Relaxed point defects in Gd3GaO6 (Cmc21)

Each is one defect in a periodic cell, named by the atoms that it adds and removes. Nearby atoms may have rearranged, and its site needn't be the most stable one. Unless it was free, the lattice is the bulk crystal's, which may come from another functional.

One interstitial He atom (Ga6Gd18HeO36), relaxed in r2SCAN with the lattice free:
61
Lattice="-8.9996 -0.0286 -0.0219 -13.4947 5.591 -5.5097 26.9402 -22.4577 5.5342" pbc="T T T"
O -17.97 3.168 -4.184
O -14.835 2.957 -4.133
O -12.018 2.971 -4.109
O -10.436 0.145 -4.002
O -7.567 0.162 -3.998
Gd -8.996 -1.172 -2.758
Gd -7.305 -4.443 -2.518
Gd -1.782 -4.44 -2.522
Gd -11.755 1.173 -2.514
Gd -6.226 1.194 -2.52
Ga -4.535 -2.158 -2.333
O -0.08 -6.072 -1.565
O -4.52 -0.449 -1.574
O 4.447 -8.815 -1.394
O -1.452 -8.589 -1.386
O 1.357 -8.559 -1.364
O 0.003 -3.174 -1.387
O -5.935 -2.956 -1.385
O -3.131 -2.944 -1.4
O -1.485 -11.425 -1.252
O -6.01 -5.801 -1.259
O -3.154 -5.841 -1.275
O -10.436 -0.184 -1.262
O -7.556 -0.168 -1.259
O 1.395 -11.41 -1.241
He -1.796 -4.365 -0.156
Gd 4.452 -15.707 -0.002
Gd -0.05 -10.087 -0.011
Gd -4.559 -4.478 -0.026
Gd 2.714 -12.436 0.241
Gd 6.188 -12.423 0.246
Gd -1.801 -6.842 0.209
Gd -6.207 -1.154 0.228
Gd -2.739 -1.194 0.24
Gd 1.692 -6.79 0.266
Ga 8.951 -14.688 0.435
Ga 4.444 -9.069 0.425
Ga 0.099 -3.402 0.439
O 8.959 -16.4 1.186
O 4.445 -10.779 1.18
O 0.079 -5.117 1.199
O 4.451 -13.658 1.347
O -0.061 -8.028 1.332
O 7.537 -13.909 1.376
O 10.35 -13.893 1.384
O 3.05 -8.285 1.388
O 5.859 -8.283 1.36
O 12.012 -16.673 1.517
O 14.894 -16.651 1.526
O 7.507 -11.056 1.503
O 10.39 -11.041 1.514
Gd 8.936 -12.389 2.742
Gd 13.457 -17.995 2.763
Gd 10.684 -15.664 2.996
Gd 16.208 -15.636 3.019
Ga 17.95 -19.002 3.193
Ga 13.449 -13.373 3.189
O 17.947 -17.289 3.945
O 22.447 -20.022 4.127
O 16.55 -19.791 4.145
O 19.359 -19.781 4.143

One Ga vacancy (Ga7Gd24O48, net moment 1 μB), relaxed in r2SCAN:
79
Lattice="-8.9849 0 5.4772 17.9697 0 0 0 11.2629 0" pbc="T T T"
Gd 8.886 1.171 0.022
Gd 4.529 6.775 0.011
Gd 13.453 6.816 0.003
Gd 2.75 10.089 0.208
Gd 6.207 10.061 0.242
Gd 11.713 10.115 0.236
Gd 7.213 4.308 0.278
Gd 1.694 4.385 0.296
Gd 16.244 4.391 0.292
Gd 15.186 10.136 0.255
Ga 4.477 2.179 0.421
Ga 13.466 2.164 0.441
Gd 10.754 4.469 0.395
Ga -0.021 7.804 0.434
Ga 8.976 7.757 0.399
O -0.022 3.198 0.952
O 8.983 5.988 0.971
O 13.423 0.44 1.139
O 4.448 0.462 1.173
O -0.022 6.136 1.302
O 7.569 8.542 1.341
O 1.391 8.625 1.343
O 10.367 8.561 1.347
O -1.416 8.654 1.345
O 4.479 8.826 1.343
O 13.456 8.858 1.341
O 3.074 2.946 1.396
O 14.86 2.946 1.398
O 5.823 2.96 1.446
O 12.091 2.97 1.412
O 8.997 3.186 1.361
O -1.44 0.2 1.511
O 1.434 0.168 1.473
O 7.508 0.154 1.499
O 10.389 0.154 1.5
O 3.084 5.812 1.506
O 5.914 5.773 1.516
O 14.865 5.826 1.491
O 12.055 5.839 1.554
Gd 8.966 10.094 2.743
Gd -0.001 10.151 2.703
Gd -4.477 4.48 2.775
Gd 4.472 4.48 2.775
Gd 2.794 1.16 2.895
Gd 1.832 6.94 2.903
Gd -1.858 6.962 2.893
Gd 6.204 1.197 2.991
Gd 11.738 1.186 2.973
Gd 7.219 6.799 2.998
Gd 10.733 6.835 3.044
Gd -2.691 1.272 3.05
Ga 8.974 3.478 3.179
Ga -4.544 9.141 3.153
Ga 4.522 9.127 3.154
O 0.628 3.892 3.799
O 8.98 5.225 3.857
O -4.514 10.831 3.929
O 4.482 10.841 3.879
O 7.517 2.703 4.03
O 10.416 2.689 4.039
O -0.009 7.877 4.034
O -4.521 2.443 4.092
O 4.414 2.435 4.105
O 1.403 2.844 4.122
O 8.968 8.049 4.096
O -5.916 8.322 4.115
O -3.143 8.341 4.097
O 5.895 8.325 4.116
O 3.087 8.378 4.089
O -2.944 5.477 4.224
O -1.426 11.004 4.236
O 7.517 11.096 4.226
O 10.417 11.08 4.211
O 1.432 11.213 4.219
O -5.898 5.475 4.264
O 2.97 5.505 4.271
O 5.89 5.483 4.252
O -1.561 2.542 4.42
Gd 8.972 1.217 5.46
